Relaxed point defects in Bi3VO7 (P-1)

Each is one defect in a periodic cell, named by the atoms that it adds and removes. Nearby atoms may have rearranged, and its site needn't be the most stable one. Unless it was free, the lattice is the bulk crystal's, which may come from another functional.

Po in place of one Bi atom (Bi23O56PoV8, charge -2, atomic moments summing to 0.6 μB), loosely relaxed in r2SCAN:
88
Lattice="5.5054 -8.5269 0.0891 5.9641 8.5668 0.0122 0.7191 2.1506 14.0241" pbc="T T T"
O 3.739 -2.522 0.611
Bi 1.547 -1.197 0.676
O 9.595 -2.475 0.811
Bi 7.395 -1.078 0.908
O 4.839 -5.154 1.078
O 3.038 0.442 1.092
O 4.989 3.337 1.21
O 5.718 -7.961 1.32
O 5.943 0.593 1.28
O 8.829 0.627 1.306
V 4.44 -3.622 1.752
Bi 6.82 -6.221 1.884
V 4.669 4.9 1.865
Bi 6.953 2.328 2.004
O 5.89 -2.916 2.374
O 6.181 5.434 2.508
O 2.1 -1.14 2.923
Bi 4.102 -0.039 2.908
O 3.344 -3.843 3.062
O 7.881 -0.959 3.124
Bi 10.002 0.19 3.11
O 3.533 4.735 3.159
O 2.977 1.663 3.542
O 5.54 -6.521 3.627
O 5.851 1.847 3.84
O 8.781 1.828 3.814
Bi 7.318 -2.611 4.334
Bi 7.575 5.912 4.289
Bi 10.112 3.076 4.995
Bi 4.22 2.915 5.108
O 5.96 7.188 5.159
O 3.153 -1.383 5.393
O 5.889 -1.17 5.461
Bi 7.203 0.937 5.614
Po 1.827 1.062 5.591
O 8.722 -1.542 5.718
O 7.375 -4.461 6.2
O 7.792 3.145 6.169
O 10.261 1.402 6.283
V 4.774 6.68 6.323
V 4.512 -1.705 6.41
O 5.291 1.57 6.416
O 4.951 5.033 6.524
O 4.57 -3.342 6.661
O 1.421 0.66 7.715
O 7.694 5.492 7.683
V 7.697 3.84 7.777
V 7.265 -4.312 7.886
O 4.287 -0.861 7.949
O 7.256 0.621 7.916
O 4.863 7.48 7.901
O 6.831 -2.735 8.335
Bi 10.792 1.226 8.382
Bi 5.226 1.166 8.632
O 3.237 3.742 8.568
O 5.979 -5.255 8.672
O 9.061 3.36 8.745
O 6.33 3.336 8.772
Bi 2.107 -0.876 9.159
Bi 7.993 -0.878 9.278
Bi 4.631 -3.715 9.711
Bi 4.87 4.789 9.745
O 3.373 0.485 10.229
O 6.288 -0.043 10.316
O 9.222 0.597 10.428
O 6.593 8.818 10.358
Bi 2.274 2.122 11.042
O 4.377 3.177 10.979
O 8.939 6.091 10.991
O 8.85 -2.479 11.189
Bi 8.264 2.319 11.155
O 10.19 3.35 11.161
O 6.167 -3.282 11.368
O 6.389 5.108 11.529
Bi 5.194 -0.24 12.244
Bi 5.398 8.448 12.162
V 7.536 -2.775 12.279
V 7.788 5.8 12.269
O 6.257 1.501 12.805
O 3.43 1.552 12.777
O 6.538 10.136 12.8
O 7.096 -1.287 13.033
O 9.269 1.713 12.968
O 7.334 7.312 12.952
Bi 4.927 3.184 13.227
O 2.483 4.505 13.281
O 8.436 4.686 13.4
Bi 10.725 3.362 13.472

F in place of one O atom (Bi24FO55V8, charge +1), loosely relaxed in r2SCAN:
88
Lattice="5.5054 -8.5269 0.0891 5.9641 8.5668 0.0122 0.7191 2.1506 14.0241" pbc="T T T"
O 3.927 -2.442 0.709
Bi 1.431 -1.083 0.654
Bi 7.234 -1.052 0.676
O 9.679 -2.383 0.831
O 5.07 3.416 1.134
O 4.829 -5.148 1.192
O 2.953 0.525 1.214
O 5.89 0.633 1.224
O 5.648 -7.9 1.292
O 8.714 0.562 1.265
Bi 6.793 -6.194 1.92
V 4.331 -3.663 1.89
Bi 6.991 2.357 1.857
V 4.565 4.902 1.86
O 5.609 -3.1 2.89
O 3.204 4.58 2.889
O 8.936 4.61 2.917
O 5.846 5.432 2.886
O 1.955 -1.102 2.998
O 7.696 -1.075 3.034
Bi 3.965 -0.151 3.018
Bi 9.715 -0.129 3.062
O 5.752 -6.51 3.828
O 3.097 1.616 3.797
O 5.967 2.019 3.791
O 8.84 1.62 3.886
Bi 7.28 -2.633 4.385
Bi 7.515 5.909 4.371
Bi 4.326 3.058 4.821
Bi 10.083 3.059 4.911
O 3.143 -1.273 5.333
O 8.872 -1.249 5.39
O 5.873 -1.143 5.404
O 6.097 7.396 5.385
Bi 1.334 0.949 5.503
Bi 7.074 0.981 5.524
O 2.128 3.078 6.123
O 7.86 3.084 6.191
O 5.038 1.619 6.28
O 10.807 1.63 6.339
V 4.703 6.872 6.317
V 4.487 -1.672 6.354
O 4.576 -3.317 6.529
O 4.786 5.228 6.462
O 7.471 -3.025 7.648
O 7.619 5.517 7.587
V 7.506 -4.681 7.791
O 1.393 0.58 7.796
V 7.704 3.874 7.761
O 4.322 -0.877 7.922
O 7.094 0.57 7.859
O 10.001 -0.87 8.001
Bi 5.088 1.27 8.454
Bi 10.885 1.292 8.627
O 6.105 -5.183 8.737
O 6.31 3.343 8.698
O 3.346 3.393 8.697
O 9.045 3.481 8.797
Bi 2.119 -0.855 9.224
Bi 7.983 -0.877 9.158
Bi 4.691 -3.686 9.76
Bi 4.904 4.82 9.751
O 3.377 0.562 10.239
O 9.049 0.605 10.285
O 6.459 8.745 10.314
F 6.19 0.02 10.376
Bi 2.48 2.295 11.061
Bi 8.258 2.396 11.088
O 4.48 3.268 11.099
O 10.263 3.295 11.114
O 6.34 -3.257 11.247
O 3.251 -2.425 11.186
O 8.973 -2.371 11.224
O 6.563 5.292 11.217
V 7.855 5.837 12.226
Bi 5.433 8.389 12.227
V 7.619 -2.704 12.263
Bi 5.099 -0.195 12.473
O 6.266 1.52 12.894
O 3.48 1.603 12.874
O 9.236 1.684 12.898
O 7.36 7.33 12.947
O 6.542 10.109 12.869
O 7.086 -1.247 13.027
O 2.524 4.581 13.286
Bi 4.973 3.248 13.44
O 8.263 4.609 13.352
Bi 10.731 3.283 13.503

F in place of one O atom (Bi24FO55V8, charge -1, atomic moments summing to 1.9 μB), loosely relaxed in r2SCAN:
88
Lattice="5.5054 -8.5269 0.0891 5.9641 8.5668 0.0122 0.7191 2.1506 14.0241" pbc="T T T"
Bi 1.519 -1.079 0.614
Bi 7.221 -1.057 0.615
O 3.876 -2.453 0.705
O 4.362 6.172 0.863
O 4.884 -5.156 1.103
O 5.114 3.408 1.127
O 3.013 0.524 1.224
O 5.948 0.629 1.172
O 5.71 -7.9 1.269
O 8.747 0.529 1.265
V 4.325 -3.679 1.825
Bi 6.786 -6.163 1.909
Bi 7.035 2.319 1.942
V 4.644 4.862 1.925
O 5.599 -3.091 2.828
O 8.961 4.522 2.866
O 3.227 4.571 2.885
O 1.973 -1.116 3.004
O 7.656 -1.103 2.973
O 5.913 5.235 3.028
Bi 9.671 -0.222 3.106
Bi 3.983 -0.14 3.051
O 5.904 1.849 3.746
O 5.755 -6.396 3.83
O 3.077 1.618 3.814
O 8.815 1.587 3.847
Bi 7.258 -2.654 4.344
Bi 7.546 5.949 4.445
Bi 4.318 3.026 4.883
Bi 10.015 3.068 4.876
O 8.796 -1.241 5.278
O 5.825 -1.174 5.365
O 3.102 -1.089 5.398
O 5.999 7.196 5.388
Bi 1.321 1.045 5.541
Bi 7.031 0.908 5.56
O 2.296 3.018 6.109
O 7.782 3.082 6.183
O 5.037 1.555 6.272
O 10.752 1.646 6.318
O 4.311 -3.282 6.425
V 4.438 -1.632 6.359
V 4.548 6.784 6.363
O 3.955 5.111 6.787
V 7.892 -4.254 7.592
O 7.4 5.51 7.56
O 6.918 -2.886 7.737
V 7.667 3.878 7.745
O 1.339 0.497 7.788
O 7.073 0.527 7.839
O 4.312 -0.911 7.965
O 9.96 -0.832 8.02
Bi 5.102 1.202 8.575
Bi 10.811 1.17 8.608
F 6.191 -5.273 8.723
O 6.332 3.292 8.719
O 9.054 3.577 8.748
O 3.254 3.681 8.994
Bi 2.102 -0.89 9.22
Bi 7.827 -0.861 9.277
Bi 4.796 -3.704 9.71
Bi 4.969 4.846 9.775
O 3.276 0.626 10.217
O 6.135 0.138 10.306
O 9.04 0.639 10.274
O 6.353 8.574 10.276
Bi 2.525 2.459 11.004
O 3.393 -2.433 11.127
Bi 8.294 2.434 11.077
O 4.581 3.265 11.126
O 10.334 3.289 11.069
O 6.5 -3.299 11.17
O 9.125 -2.369 11.317
O 6.752 5.155 11.296
Bi 5.154 -0.135 12.249
V 8.023 5.833 12.227
V 7.702 -2.698 12.254
Bi 5.497 8.352 12.262
O 7.114 -1.23 12.935
O 6.328 1.547 12.878
O 3.53 1.664 12.85
O 9.259 1.704 12.888
O 7.457 7.347 12.867
O 6.57 10.09 12.858
O 2.573 4.608 13.306
Bi 5.023 3.264 13.45
O 8.488 4.697 13.417
Bi 10.779 3.28 13.531

F in place of one O atom (Bi24FO55V8, atomic moments summing to 0.9 μB), loosely relaxed in r2SCAN:
88
Lattice="5.5054 -8.5269 0.0891 5.9641 8.5668 0.0122 0.7191 2.1506 14.0241" pbc="T T T"
Bi 1.54 -1.08 0.644
O 3.998 -2.396 0.75
Bi 7.257 -1.111 0.7
O 9.643 -2.42 0.803
O 4.82 -5.152 1.137
O 5.035 3.374 1.149
O 8.723 0.55 1.245
O 2.998 0.571 1.201
O 5.888 0.6 1.235
O 5.679 -7.921 1.276
Bi 6.988 2.328 1.849
V 4.652 4.915 1.84
Bi 6.768 -6.18 1.88
V 4.447 -3.629 1.86
O 5.864 -3.146 2.718
O 6.065 5.452 2.667
O 3.182 -3.85 3.017
O 2.009 -1.044 2.993
O 7.74 -1.045 3.049
Bi 4.049 -0.075 2.99
O 3.408 4.697 3.024
Bi 9.749 -0.082 3.052
O 5.951 1.918 3.736
O 5.744 -6.516 3.8
O 3.125 1.652 3.782
O 8.847 1.664 3.834
Bi 7.589 5.942 4.329
Bi 7.333 -2.618 4.391
Bi 4.375 3.041 4.852
Bi 10.091 3.073 4.91
O 3.138 -1.254 5.388
O 8.879 -1.214 5.423
O 5.871 -1.137 5.357
O 6.095 7.335 5.384
Bi 1.361 0.977 5.482
Bi 7.08 0.953 5.541
O 2.244 3.036 6.03
O 7.851 3.106 6.154
O 5.083 1.579 6.269
O 10.828 1.635 6.331
V 4.707 6.872 6.34
V 4.514 -1.672 6.352
O 4.59 -3.323 6.486
O 4.669 5.225 6.573
O 7.344 -2.932 7.582
O 7.607 5.532 7.568
V 7.578 -4.575 7.66
V 7.701 3.886 7.731
O 7.147 0.62 7.834
O 1.405 0.659 7.792
O 4.399 -0.914 7.94
O 10.089 -0.828 7.996
Bi 5.143 1.239 8.547
Bi 10.834 1.207 8.627
O 6.312 3.36 8.679
O 9.049 3.496 8.749
F 6.162 -5.15 8.835
O 3.26 3.42 8.855
Bi 2.116 -0.829 9.172
Bi 7.819 -0.853 9.25
Bi 4.828 4.804 9.665
Bi 4.542 -3.656 9.861
O 3.372 0.546 10.26
O 9.101 0.545 10.304
O 6.426 8.667 10.272
O 6.257 0.217 10.352
Bi 2.565 2.362 11.008
O 8.731 -2.566 11.085
Bi 8.183 2.269 11.137
O 4.582 3.238 11.068
O 10.21 3.263 11.122
O 9.005 6.043 11.058
O 6.305 5.457 11.372
O 6.021 -3.083 11.492
V 7.726 5.827 12.241
Bi 5.447 8.344 12.219
V 7.507 -2.71 12.296
Bi 5.228 -0.153 12.27
O 3.581 1.618 12.847
O 6.378 1.554 12.872
O 9.251 1.611 12.9
O 6.534 10.062 12.869
O 7.228 -1.168 13.026
O 7.402 7.339 13.007
O 8.108 4.546 13.312
O 2.435 4.557 13.289
Bi 5.048 3.247 13.424
Bi 10.76 3.242 13.458

One interstitial F atom (Bi24FO56V8, charge -1), loosely relaxed in r2SCAN:
89
Lattice="5.5054 -8.5269 0.0891 5.9641 8.5668 0.0122 0.7191 2.1506 14.0241" pbc="T T T"
O 3.592 -2.688 0.623
Bi 1.496 -1.145 0.649
O 4.276 6.14 0.723
Bi 7.219 -1.048 0.79
O 5.005 3.357 1.145
O 5.641 -7.951 1.231
O 3.033 0.425 1.228
O 8.752 0.635 1.23
O 4.918 -5.107 1.33
O 5.895 0.639 1.296
V 4.688 4.906 1.841
V 4.402 -3.54 1.86
Bi 7.002 2.359 1.895
Bi 6.721 -6.257 2.086
O 5.686 -2.493 2.38
O 6.142 5.32 2.677
O 2.002 -1.108 3.025
O 7.719 -0.911 3.03
Bi 9.832 -0.038 3.023
O 3.407 4.764 2.994
Bi 4.005 -0.117 3.082
O 3.306 -3.772 3.192
O 5.555 -7.033 3.787
F 6.18 -4.635 3.844
O 3.049 1.645 3.827
O 8.811 1.673 3.817
O 5.941 2.053 3.791
Bi 7.268 -2.54 4.279
Bi 7.584 5.872 4.372
Bi 10.182 2.998 4.898
Bi 4.28 3.064 4.906
O 3.109 -1.277 5.418
O 8.872 -1.265 5.428
O 5.83 -1.11 5.408
O 6.111 7.345 5.415
Bi 7.074 1.001 5.52
Bi 1.343 0.806 5.585
O 2.181 3.009 6.207
O 7.831 3.111 6.175
O 5.066 1.603 6.281
V 4.698 6.845 6.347
V 4.494 -1.685 6.389
O 10.864 1.564 6.394
O 4.593 -3.333 6.52
O 4.767 5.194 6.524
O 7.631 5.516 7.618
O 7.407 -3.047 7.659
V 7.492 -4.693 7.83
O 1.408 0.48 7.845
O 7.134 0.585 7.838
V 7.706 3.864 7.759
O 4.381 -0.927 7.973
O 10.05 -0.897 8.011
Bi 5.139 1.224 8.556
Bi 10.872 1.209 8.658
O 6.314 3.338 8.707
O 6.09 -5.227 8.756
O 3.313 3.436 8.789
O 9.063 3.447 8.752
Bi 2.134 -0.917 9.293
Bi 7.842 -0.847 9.27
Bi 4.921 4.84 9.731
Bi 4.698 -3.734 9.754
O 6.228 0.191 10.344
O 3.354 0.567 10.29
O 9.082 0.575 10.318
O 6.429 8.622 10.308
O 6.707 5.364 11.044
Bi 2.515 2.357 11.077
O 4.544 3.285 11.109
O 10.238 3.272 11.101
O 6.432 -3.337 11.172
Bi 8.233 2.334 11.152
O 3.381 -2.412 11.312
O 9.043 -2.381 11.289
Bi 5.159 -0.171 12.231
V 7.892 5.825 12.216
Bi 5.405 8.365 12.241
V 7.648 -2.748 12.259
O 6.565 10.083 12.798
O 3.492 1.639 12.871
O 9.287 1.645 12.9
O 7.054 -1.297 12.98
O 6.282 1.51 12.976
O 7.337 7.273 12.971
O 8.145 4.527 13.303
O 2.537 4.552 13.292
Bi 5 3.232 13.494
Bi 10.781 3.252 13.473
